Relaxed surfaces of LiMgCs13Ge16 (P21/c)

Miller indices refer to the conventional cell with roughly a = 13.7 Å, b = 13.7 Å, c = 13.7 Å, beta = 90.2°. A slab's termination, or an adsorbate's site, needn't be the most stable one. Unless it was free, the lattice is the bulk crystal's, which may come from another functional.

A (111) slab (52 Cs, 64 Ge, 4 Li and 4 Mg atoms), relaxed in r2SCAN with the first 74 atoms held:
124
Lattice="19.2855 0 0 9.5798 16.7397 0 0 0 33.9429" pbc="T T F"
Ge 21.923 15.604 12.444
Cs 8.393 1.593 12.931
Cs 12.32 2.49 12.94
Cs 5.652 4.769 12.957
Li 9.606 5.573 13.041
Li 19.248 5.573 13.041
Mg 14.396 13.943 13.041
Mg 24.038 13.943 13.041
Cs 13.56 6.377 13.124
Cs 6.892 8.656 13.141
Cs 10.818 9.553 13.15
Ge 26.154 12.282 13.637
Cs 16.774 0.65 13.724
Ge 16.676 4.456 13.696
Cs 1.67 1.906 13.762
Ge 14.654 16.676 13.794
Cs 10.197 14.056 13.972
Ge 15.847 11.896 14.179
Ge 20.393 7.67 14.315
Ge 14.428 9.837 14.374
Ge 21.62 13.794 14.359
Ge 22.915 7.617 14.485
Ge 20.573 16.059 14.509
Ge 21.654 5.427 14.648
Ge 13.238 12.018 14.642
Ge 23.07 15.965 14.795
Ge 8.428 4.516 15.447
Ge 9.432 6.906 15.392
Ge 11.004 4.843 15.471
Cs 17.035 7.566 15.947
Cs 23.35 10.995 16.099
Cs 17.24 14.839 16.052
Ge 19.262 0.072 16.464
Cs 18.856 3.857 16.672
Cs 25.978 14.315 16.79
Cs 12.96 15.215 16.786
Cs 4.791 2.781 16.971
Cs 14.434 2.781 16.971
Cs 6.201 7.087 17.157
Cs 12.469 7.987 17.153
Cs 10.011 1.706 17.271
Ge 9.605 5.491 17.479
Cs 15.097 11.307 17.844
Cs 21.207 7.463 17.891
Cs 21.412 14.736 17.996
Ge 17.863 0.719 18.472
Ge 1.153 1.046 18.496
Ge 9.729 15.396 18.551
Ge 15.377 6.337 19.147
Ge 7.213 0.135 19.295
Ge 5.923 10.284 19.301
Ge 17.874 6.243 19.434
Ge 15.532 14.686 19.458
Ge 16.827 8.508 19.584
Ge 24.019 12.466 19.568
Ge 18.054 14.632 19.628
Ge 22.6 10.406 19.764
Cs 8.965 8.246 19.97
Ge 4.507 5.626 20.149
Ge 12.191 1.107 20.247
Cs 7.912 3.657 20.181
Cs 12.093 4.913 20.219
Ge 12.293 10.021 20.306
Cs 8.343 12.75 20.793
Cs 12.27 13.646 20.802
Cs 24.887 15.925 20.819
Mg 14.409 8.359 20.902
Mg 24.051 8.359 20.902
Li 19.198 16.729 20.902
Li 28.841 16.729 20.902
Cs 3.93 0.793 20.985
Cs 16.547 3.073 21.003
Cs 20.474 3.969 21.011
Ge 16.524 6.698 21.499
Cs 17.387 4.072 8.497
Ge 9.532 5.778 8.55
Cs 9.483 9.542 8.886
Cs 7.195 2.639 8.986
Cs 12.984 5.07 9.022
Cs 5.035 8.318 9.856
Cs 24.453 16.467 10.06
Cs 2.263 3.62 10.416
Ge 7.99 6.157 10.529
Ge 9.801 4.3 10.636
Ge 10.477 6.764 10.744
Ge 24.888 11.865 11.33
Ge 16.864 5.695 11.45
Ge 15.543 15.933 11.381
Ge 8.125 11.748 11.514
Ge 15.599 3.483 11.553
Ge 26.411 14.006 11.63
Ge 4.802 1.382 11.745
Ge 18.125 3.453 11.801
Ge 12.973 16.031 11.812
Cs 17.293 9.207 12.106
Cs 18.429 13.926 12.167
Ge 14.124 11.231 12.278
Ge 21.8 6.723 12.368
Cs 21.651 10.595 12.495
Ge 16.647 15.587 21.558
Ge 24.284 11.087 21.665
Cs 16.436 11.887 21.708
Cs 19.946 8.424 21.771
Cs 20.993 13.13 21.759
Ge 10.732 2.098 22.145
Ge 6.209 6.281 22.074
Ge 11.9 8.137 22.139
Ge 4.78 4.231 22.252
Ge 13.261 2.072 22.395
Ge 10.892 10.41 22.383
Ge 21.582 16.596 22.486
Ge 22.914 6.427 22.559
Ge 13.361 10.225 22.765
Ge 28.02 15.45 23.235
Ge 18.767 1.283 23.279
Ge 11.097 16.444 23.297
Cs 7.264 1.759 23.539
Cs 7.467 9.22 23.729
Cs 13.977 5.822 23.86
Cs 15.774 0.194 24.941
Cs 11.18 13.255 24.95
Cs 2.198 2.87 24.992
Cs 11.481 1.469 25.446
Ge 9.607 16.61 25.351
